Relaxed structures from a DFT study of one impact of a neutral 15 eV Ar atom on a monolayer of MoS2; incident along the normal, aimed at a point 0.1 Å from the middle of the widest gap between the top atoms, on a line that passes 1.73 Å from S at the top and 1.87 Å from S at the top

They can include metastable forms, forms that only their symmetry keeps from distorting, and reference structures, such as a clean host or a free molecule. Many lattices were held, and may come from another functional. Learned potentials proposed many of the starting structures, and made any amorphous part.

A slab (63 Mo and 126 S atoms), relaxed in r2SCAN:
189
Lattice="23.7989 -8.2442 0 19.0391 16.4884 0 0 0 17.1" pbc="T T F"
S 22.212 -7.328 2.002
S 14.279 -4.58 2.002
S 17.453 -4.58 2.002
S 20.626 -4.58 2.002
S 23.799 -4.58 2.002
S 26.972 -4.58 2.002
S 6.347 -1.832 2.002
S 9.52 -1.832 2.002
S 12.693 -1.832 2.002
S 15.866 -1.832 2.002
S 19.039 -1.832 2.002
S 22.212 -1.832 2.002
S 25.386 -1.832 2.002
S 28.559 -1.832 2.002
S 1.587 0.917 2.002
S 4.76 0.917 2.002
S 7.933 0.917 2.002
S 11.106 0.917 2.002
S 14.279 0.917 2.002
S 17.453 0.917 2.002
S 20.626 0.917 2.002
S 23.799 0.917 2.002
S 26.972 0.917 2.002
S 30.145 0.917 2.002
S 33.319 0.917 2.002
S 6.347 3.665 2.002
S 9.52 3.665 2.002
S 12.693 3.665 2.002
S 15.866 3.665 2.002
S 19.039 3.665 2.002
S 22.212 3.665 2.002
S 25.386 3.665 2.002
S 28.559 3.665 2.002
S 31.732 3.665 2.002
S 34.905 3.665 2.002
S 7.933 6.413 2.002
S 11.106 6.413 2.002
S 14.279 6.413 2.002
S 17.453 6.413 2.002
S 20.626 6.413 2.002
S 23.799 6.413 2.002
S 26.972 6.413 2.002
S 30.145 6.413 2.002
S 33.319 6.413 2.002
S 36.492 6.413 2.002
S 39.665 6.413 2.002
S 12.693 9.161 2.002
S 15.866 9.161 2.002
S 19.039 9.161 2.002
S 22.212 9.161 2.002
S 25.386 9.161 2.002
S 28.559 9.161 2.002
S 31.732 9.161 2.002
S 34.905 9.161 2.002
S 38.078 9.161 2.002
S 14.279 11.909 2.002
S 17.453 11.909 2.002
S 20.626 11.909 2.002
S 23.799 11.909 2.002
S 26.972 11.909 2.002
S 30.145 11.909 2.002
S 19.039 14.657 2.002
S 22.212 14.657 2.002
Mo 20.626 -6.411 3.558
Mo 23.799 -6.411 3.558
Mo 12.693 -3.663 3.558
Mo 15.866 -3.663 3.558
Mo 19.039 -3.663 3.558
Mo 22.212 -3.663 3.558
Mo 25.386 -3.663 3.558
Mo 28.559 -3.663 3.558
Mo 4.76 -0.915 3.558
Mo 7.933 -0.915 3.558
Mo 11.106 -0.915 3.558
Mo 14.279 -0.915 3.558
Mo 17.453 -0.915 3.558
Mo 20.626 -0.915 3.558
Mo 23.799 -0.915 3.558
Mo 26.972 -0.915 3.558
Mo 30.145 -0.915 3.558
Mo 3.173 1.833 3.558
Mo 6.347 1.833 3.558
Mo 9.52 1.833 3.558
Mo 12.693 1.833 3.558
Mo 15.866 1.833 3.558
Mo 19.039 1.833 3.558
Mo 22.212 1.833 3.558
Mo 25.386 1.833 3.558
Mo 28.559 1.833 3.558
Mo 31.732 1.833 3.558
Mo 34.905 1.833 3.558
Mo 7.933 4.581 3.558
Mo 11.106 4.581 3.558
Mo 14.279 4.581 3.558
Mo 17.453 4.581 3.558
Mo 20.626 4.581 3.558
Mo 23.799 4.581 3.558
Mo 26.972 4.581 3.558
Mo 30.145 4.581 3.558
Mo 33.319 4.581 3.558
Mo 36.492 4.581 3.558
Mo 9.52 7.329 3.558
Mo 12.693 7.329 3.558
Mo 15.866 7.329 3.558
Mo 19.039 7.329 3.558
Mo 22.212 7.329 3.558
Mo 25.386 7.329 3.558
Mo 28.559 7.329 3.558
Mo 31.732 7.329 3.558
Mo 34.905 7.329 3.558
Mo 38.078 7.329 3.558
Mo 41.252 7.329 3.558
Mo 14.279 10.077 3.558
Mo 17.453 10.077 3.558
Mo 20.626 10.077 3.558
Mo 23.799 10.077 3.558
Mo 26.972 10.077 3.558
Mo 30.145 10.077 3.558
Mo 33.319 10.077 3.558
Mo 36.492 10.077 3.558
Mo 15.866 12.825 3.558
Mo 19.039 12.825 3.558
Mo 22.212 12.825 3.558
Mo 25.386 12.825 3.558
Mo 28.559 12.825 3.558
Mo 20.626 15.573 3.558
S 22.212 -7.327 5.114
S 14.279 -4.579 5.114
S 17.453 -4.579 5.114
S 20.626 -4.579 5.114
S 23.799 -4.579 5.114
S 26.972 -4.579 5.114
S 6.347 -1.831 5.114
S 9.52 -1.831 5.114
S 12.693 -1.831 5.114
S 15.866 -1.831 5.114
S 19.039 -1.831 5.114
S 22.212 -1.831 5.114
S 25.386 -1.831 5.114
S 28.559 -1.831 5.114
S 1.587 0.917 5.114
S 4.76 0.917 5.114
S 7.933 0.917 5.114
S 11.106 0.917 5.114
S 14.279 0.917 5.114
S 17.453 0.917 5.114
S 20.626 0.917 5.114
S 23.799 0.917 5.114
S 26.972 0.917 5.114
S 30.145 0.917 5.114
S 33.319 0.917 5.114
S 6.347 3.665 5.114
S 9.52 3.665 5.114
S 12.693 3.665 5.114
S 15.866 3.665 5.114
S 19.039 3.665 5.114
S 22.212 3.665 5.114
S 25.386 3.665 5.114
S 28.559 3.665 5.114
S 31.732 3.665 5.114
S 34.905 3.665 5.114
S 7.933 6.413 5.114
S 11.106 6.413 5.114
S 14.279 6.413 5.114
S 17.453 6.413 5.114
S 20.626 6.413 5.114
S 23.799 6.413 5.114
S 26.972 6.413 5.114
S 30.145 6.413 5.114
S 33.319 6.413 5.114
S 36.492 6.413 5.114
S 39.665 6.413 5.114
S 12.693 9.161 5.114
S 15.866 9.161 5.114
S 19.039 9.161 5.114
S 22.212 9.161 5.114
S 25.386 9.161 5.114
S 28.559 9.161 5.114
S 31.732 9.161 5.114
S 34.905 9.161 5.114
S 38.078 9.161 5.114
S 14.279 11.909 5.114
S 17.453 11.909 5.114
S 20.626 11.909 5.114
S 23.799 11.909 5.114
S 26.972 11.909 5.114
S 30.145 11.909 5.114
S 19.039 14.657 5.114
S 22.212 14.657 5.114
